Relaxed surfaces of Zr3ZnO (Cmcm)

Miller indices refer to the conventional cell with roughly a = 3.4 Å, b = 11.3 Å, c = 8.9 Å. A slab's termination, or an adsorbate's site, needn't be the most stable one. Unless it was free, the lattice is the bulk crystal's, which may come from another functional.

A (010) slab (12 O, 12 Zn and 36 Zr atoms), relaxed in r2SCAN:
60
Lattice="6.8037 0 0 0 8.8478 0 0 0 31.8811" pbc="T T F"
O 0 4.562 7.79
O 0 8.709 7.79
Zr 6.792 6.636 8.03
Zr 3.411 6.636 8.472
Zr 1.654 0.384 8.93
Zr 5.146 0.386 8.93
Zr 1.654 4.039 8.93
Zr 5.146 4.038 8.93
Zn -0.001 2.212 10.333
Zn 3.401 2.212 10.314
Zn 1.482 6.636 10.367
Zn 5.32 6.636 10.378
Zr 3.399 4.908 11.583
Zr 3.399 8.363 11.583
Zr 0.002 4.756 11.705
Zr 0.002 8.515 11.705
Zr 1.726 2.212 12.557
Zr 5.078 2.212 12.56
O 1.716 4.43 13.13
O 5.088 4.43 13.13
O 1.716 8.842 13.13
O 5.088 8.842 13.13
Zr 1.706 6.636 13.723
Zr 5.097 6.636 13.698
Zr 0.001 0.412 14.614
Zr 3.401 0.394 14.574
Zr 0.001 4.012 14.614
Zr 3.401 4.03 14.574
Zn 3.433 6.636 15.93
Zn 6.773 6.636 15.926
Zn 1.732 2.212 15.955
Zn 5.071 2.212 15.951
Zr 1.699 4.836 17.268
Zr 5.104 4.818 17.307
Zr 1.699 8.435 17.268
Zr 5.104 8.454 17.307
Zr 3.407 2.212 18.184
Zr 6.798 2.212 18.158
O 3.417 0.006 18.751
O 6.788 0.006 18.751
O 3.417 4.418 18.751
O 6.788 4.418 18.751
Zr 3.426 6.636 19.321
Zr 6.779 6.636 19.325
Zr 1.699 0.332 20.176
Zr 1.699 4.092 20.176
Zr 5.105 0.485 20.298
Zr 5.105 3.939 20.298
Zn 0.219 2.212 21.514
Zn 3.184 2.212 21.503
Zn 1.701 6.636 21.548
Zn 5.103 6.636 21.568
Zr 0.047 4.808 22.951
Zr 3.359 4.81 22.951
Zr 0.047 8.463 22.951
Zr 3.359 8.461 22.951
Zr 5.094 2.212 23.409
Zr 1.713 2.212 23.851
O 1.701 0.138 24.091
O 1.701 4.286 24.091

A (001) slab (4 O, 4 Zn and 12 Zr atoms), relaxed in r2SCAN with the first 10 atoms held:
20
Lattice="3.4018 0 0 1.7009 5.627 0 0 0 30.89" pbc="T T F"
Zr 3.402 0.588 11.924
Zn 1.701 2.794 11.924
Zr 3.402 4.16 13.729
O 0 0 14.136
Zr 1.701 1.467 14.542
Zn 3.402 2.833 16.348
Zr 1.701 5.039 16.348
Zr 1.701 1.467 18.153
O 0 0 18.56
Zr 3.402 4.16 18.966
Zn 3.402 2.784 7.421
Zr 1.701 5.109 7.566
Zr 1.701 1.488 9.289
O 3.402 0.009 9.752
Zr 3.402 4.17 10.104
Zr 3.402 0.603 20.783
Zn 1.701 2.84 20.782
Zr 3.402 4.206 22.584
O 3.402 0.04 23.043
Zr 1.701 1.528 23.28
